Relaxed surfaces of SrZr3C2N2 (R-3m)

Miller indices refer to the conventional cell with roughly a = 3.3 Å, c = 34.1 Å. A slab's termination, or an adsorbate's site, needn't be the most stable one. Unless it was free, the lattice is the bulk crystal's, which may come from another functional.

A (0001) slab (4 C, 4 N, 2 Sr and 6 Zr atoms), relaxed in r2SCAN:
16
Lattice="3.347 0 0 0 5.7973 0 0 0 26.7898" pbc="T T F"
Sr 0 5.7 7.933
N 1.674 0.885 9.442
N 0 3.946 9.614
Zr 0 2.008 10.556
Zr 1.674 4.827 10.695
C 1.674 2.887 12.013
C 0 0.009 12.087
Zr 1.674 0.966 13.395
Zr 0 3.865 13.395
C 0 1.924 14.703
C 1.674 4.842 14.777
Zr 1.674 2.903 16.094
Zr 0 5.721 16.234
N 0 3.784 17.175
N 1.674 1.047 17.347
Sr 0 2.029 18.857

A (0001) slab (2 C, 2 N, 1 Sr and 3 Zr atoms), relaxed in r2SCAN with the first 3 atoms held:
8
Lattice="3.347 0 0 -1.6735 2.8986 0 0 0 25.0149" pbc="T T F"
Zr 0 0 11.62
C 1.674 0.966 12.98
Zr 0 1.932 14.36
N 0 0 8.062
Zr 1.674 0.966 8.801
C 0 1.932 10.429
N 0 0 15.667
Sr 1.674 0.966 17.217

A (01-18) slab (10 C, 10 N, 5 Sr and 15 Zr atoms), relaxed in r2SCAN:
40
Lattice="3.347 0 0 0 13.765 0 0 0 25.3883" pbc="T T F"
Sr 1.674 5.702 7.623
N 0 3.556 7.801
C 0 0.368 7.963
Zr 1.674 2.132 7.988
C 0 10.839 8.03
Zr 1.674 12.535 8.032
N 0 7.672 8.094
Zr 1.674 9.209 8.113
N 1.674 2.016 10.1
Zr 0 0.465 10.281
Sr 0 4.06 10.262
Zr 0 7.495 10.311
C 1.674 9.217 10.316
Zr 0 10.89 10.346
C 1.674 12.57 10.282
N 1.674 6.023 10.442
N 0 0.355 12.513
Sr 1.674 2.371 12.694
Zr 1.674 5.908 12.728
C 0 7.588 12.712
Zr 1.674 9.254 12.694
C 0 10.919 12.677
Zr 1.674 12.6 12.66
N 0 4.387 12.875
N 1.674 12.484 14.946
Zr 0 7.617 15.042
Sr 0 0.682 15.127
Zr 0 4.277 15.107
C 1.674 5.937 15.106
C 1.674 9.29 15.072
Zr 0 11.012 15.077
N 1.674 2.726 15.288
Zr 1.674 9.298 17.275
N 0 10.836 17.294
Zr 1.674 2.611 17.401
C 0 4.374 17.426
Zr 1.674 5.972 17.356
C 0 7.668 17.358
N 0 1.186 17.588
Sr 1.674 12.806 17.765

A (0 1 -1 11) slab (20 C, 20 N, 10 Sr and 30 Zr atoms), relaxed in r2SCAN:
80
Lattice="6.6941 0 0 1.6735 15.5785 0 0 0 25.9963" pbc="T T F"
Sr 6.694 0.606 7.486
N 5.098 2.189 8.25
N 1.597 2.189 8.25
Zr 3.347 3.514 8.47
Zr 6.694 3.65 8.523
C 1.69 5.227 8.694
C 5.005 5.227 8.696
Zr 3.347 6.813 8.938
Zr 6.694 6.836 8.956
C 1.676 8.424 9.134
C 5.019 8.425 9.13
Zr 3.348 10.098 9.396
Zr 6.693 10.109 9.391
N 5.024 11.55 9.419
N 1.672 11.568 9.407
Sr 3.376 13.603 9.602
Sr 6.665 13.607 9.605
N 1.674 15.572 10.045
Zr 1.693 1.491 10.341
Zr 5.001 1.491 10.342
N 5.021 15.566 10.31
C 3.347 3.176 10.632
C 6.694 3.216 10.698
Zr 1.678 4.848 10.984
Zr 5.016 4.848 10.984
C 3.347 6.499 11.205
C 6.694 6.514 11.173
Zr 1.67 8.135 11.426
Zr 5.024 8.133 11.428
N 3.347 9.686 11.466
N 6.694 9.686 11.471
Sr 1.675 11.661 11.922
Sr 5.02 11.657 11.93
N 3.336 13.598 12.33
N 6.705 13.597 12.332
Zr 5.02 15.107 12.425
Zr 1.674 15.088 12.458
C 1.659 1.192 12.716
C 5.035 1.193 12.715
Zr 6.694 2.833 12.973
Zr 3.347 2.857 13.023
C 1.688 4.498 13.281
C 5.006 4.498 13.282
Zr 3.346 6.182 13.539
Zr 6.695 6.162 13.571
N 1.684 7.671 13.667
N 5.01 7.672 13.665
Sr 3.346 9.608 14.074
Sr 6.695 9.613 14.067
N 1.673 11.583 14.53
N 5.02 11.583 14.526
Zr 3.35 13.134 14.571
Zr 6.691 13.136 14.569
C 1.673 14.77 14.791
C 5.021 14.755 14.823
Zr 1.669 0.843 15.012
Zr 5.025 0.843 15.013
C 3.347 2.475 15.298
C 6.694 2.515 15.364
Zr 1.654 4.2 15.655
Zr 5.04 4.2 15.655
N 6.694 5.703 15.686
N 3.347 5.698 15.951
Sr 1.644 7.666 16.394
Sr 5.05 7.663 16.391
N 3.349 9.701 16.589
N 6.691 9.719 16.577
Zr 1.672 11.172 16.601
Zr 5.021 11.16 16.606
C 3.345 12.845 16.863
C 6.696 12.844 16.866
Zr 5.021 14.433 17.04
Zr 1.673 14.456 17.059
C 1.657 0.463 17.303
C 5.036 0.464 17.301
Zr 3.347 2.041 17.473
Zr 6.694 2.177 17.526
N 1.75 3.502 17.746
N 4.943 3.501 17.747
Sr 3.347 5.085 18.511

A (01-15) slab (16 C, 16 N, 8 Sr and 24 Zr atoms), relaxed in r2SCAN:
64
Lattice="6.6941 0 0 1.6735 12.372 0 0 0 26.074" pbc="T T F"
Sr 1.675 11.487 6.806
N 3.25 10.075 7.869
N 6.792 10.081 7.876
Zr 5.023 8.903 8.414
Zr 1.673 8.77 8.501
C 3.361 7.156 8.825
C 6.68 7.153 8.809
Zr 1.674 5.629 9.192
Zr 5.02 5.657 9.174
C 3.345 4 9.493
C 6.696 4.008 9.512
Zr 1.679 2.44 9.885
Zr 5.015 2.449 9.889
N 6.696 0.95 10.1
Sr 3.364 11.366 10.095
Sr 6.677 11.369 10.094
N 3.345 0.986 10.202
N 5.022 9.275 10.493
N 1.673 9.239 10.572
Zr 3.352 7.783 11.044
Zr 6.691 7.784 11.047
C 1.674 6.14 11.375
C 5.02 6.153 11.392
Zr 6.694 4.518 11.749
Zr 3.348 4.526 11.756
C 5.023 2.865 12.043
C 1.67 2.863 12.051
Zr 3.347 1.173 12.375
Zr 6.694 1.16 12.388
N 3.339 12.111 12.793
N 6.702 12.114 12.802
Sr 1.674 10.102 13.04
Sr 5.02 10.115 13.034
N 3.355 8.106 13.281
N 6.686 8.102 13.272
Zr 1.674 6.672 13.699
Zr 5.02 6.684 13.686
C 3.351 4.981 14.023
C 6.691 4.979 14.031
Zr 1.673 3.318 14.318
Zr 5.021 3.327 14.325
C 3.346 1.705 14.699
C 6.695 1.692 14.682
Zr 1.669 0.061 15.03
Zr 5.024 0.061 15.027
N 5.021 10.978 15.503
N 1.672 10.941 15.581
N 1.676 6.859 15.872
N 5.018 6.895 15.974
Sr 6.711 8.848 15.98
Sr 3.33 8.851 15.979
Zr 3.342 5.404 16.189
Zr 6.699 5.396 16.185
C 1.676 3.844 16.581
C 5.019 3.837 16.562
Zr 3.347 2.215 16.882
Zr 6.694 2.187 16.9
C 1.66 0.689 17.25
C 5.034 0.692 17.265
Zr 5.021 11.446 17.573
Zr 1.671 11.314 17.661
N 3.444 10.142 18.205
N 6.596 10.136 18.198
Sr 5.019 8.73 19.268
